Relaxed structures: CuSn with Au on 2 of 10 Cu sites and Al on 1 of 10 Sn sites

The cell and atoms relaxed within their starting symmetry. The learned potential PET-MAD chose the sites of any additives.

The crystal (AlAu2Cu8Sn9), relaxed in r2SCAN:
20
Lattice="6.5631 0.0024 0.0398 0.0025 7.1871 0.0088 -0.0143 -3.5834 8.0634" pbc="T T T"
Cu 0.009 0.029 0.005
Cu 3.363 3.656 0.045
Sn 0.996 4.831 0.846
Sn 4.283 5.999 0.869
Cu 1.957 0.009 1.631
Cu 5.266 3.6 1.639
Sn 2.97 2.359 2.369
Sn 6.193 1.199 2.469
Cu 0.616 3.582 3.186
Cu 3.891 0.024 3.3
Sn 1.591 -1.188 3.951
Sn 4.949 4.831 4.053
Cu 5.792 0.025 4.876
Au 2.632 3.458 4.891
Sn 0.162 2.409 5.614
Al 3.703 1.185 5.711
Au 1.418 0.06 6.395
Cu 4.606 3.58 6.559
Sn 5.518 -1.184 7.269
Sn 2.329 -2.413 7.356
